Relaxed structures: Fm-3m PbF2(111) on P63/mmc BN(0001)

1 cell of PbF2(111) on 3 of BN(0001), with [1-10] along [1-100]; the film is strained by +4.0% and +4.0% in the plane and −4.0% along its normal. The learned potential PET-MAD placed the film on the substrate, for up to three pairs of terminations. DFT then relaxed up to 6 Å on each side of the interface, with the rest of the substrate held and the rest of the film rigid, and the same atoms of each slab alone.

The interface (18 B, 12 F, 18 N and 6 Pb atoms), relaxed in r2SCAN+rVV10:
54
Lattice="0 4.3341 0 -3.7534 -2.1671 0 0 0 50.4" pbc="T T F"
B -3.737 -0.722 6.864
N -3.737 0.723 6.863
N -1.235 0.723 6.863
B -2.486 1.445 6.864
N -2.486 2.89 6.863
B -1.234 3.612 6.864
B -1.261 0.713 10.187
N -2.512 1.436 10.186
N -0.01 1.436 10.186
B -2.512 2.88 10.187
B -0.01 2.88 10.187
N -1.261 3.603 10.186
N -2.502 -1.445 13.555
B -1.251 -0.722 13.555
N -1.251 0.722 13.555
B -2.502 1.445 13.555
B 0 1.445 13.555
N 0 2.889 13.555
B -2.502 -1.445 16.791
N -1.251 -0.722 16.791
B -1.251 0.722 16.791
N -2.502 1.445 16.791
N 0 1.445 16.791
B 0 2.889 16.791
N -2.498 -1.422 20.132
B -3.749 -0.7 20.133
B -1.247 -0.7 20.133
N -3.749 0.745 20.133
N -1.247 0.745 20.133
B -2.498 1.467 20.133
B -1.249 0.781 23.445
B -2.501 -1.386 23.483
N -1.249 -0.662 23.461
B -3.752 0.781 23.46
N -2.5 1.503 23.462
N 0 1.504 23.459
F -2.524 -1.368 26.352
Pb -1.301 0.782 26.787
F -0.019 2.969 27.59
F -1.288 0.79 29.146
Pb -0.036 2.96 29.99
F -2.54 -1.375 30.754
F -0.038 2.956 32.498
Pb -2.538 -1.377 33.259
F -1.289 0.792 34.019
F -2.541 -1.378 35.763
Pb -1.286 0.79 36.524
F -0.038 2.959 37.284
F -1.289 0.789 39.028
Pb -0.042 2.959 39.814
F -2.541 -1.377 40.684
F -0.029 2.966 42.209
Pb -2.552 -1.381 43.05
F -1.281 0.799 43.495

The strained slab of Fm-3m PbF2(111) alone (12 F and 6 Pb atoms), relaxed in r2SCAN+rVV10:
18
Lattice="0 4.3341 0 -3.7534 -2.1671 0 0 0 30.24" pbc="T T F"
F -2.529 -1.361 6.572
Pb -1.313 0.791 6.998
F -0.021 2.975 7.818
F -1.293 0.797 9.35
Pb -0.041 2.966 10.211
F -2.543 -1.369 10.984
F -0.042 2.962 12.729
Pb -2.541 -1.371 13.489
F -1.292 0.798 14.249
F -2.544 -1.372 15.993
Pb -1.29 0.796 16.754
F -0.041 2.965 17.514
F -1.293 0.795 19.258
Pb -0.046 2.965 20.044
F -2.544 -1.371 20.914
F -0.032 2.972 22.439
Pb -2.556 -1.375 23.28
F -1.284 0.806 23.725
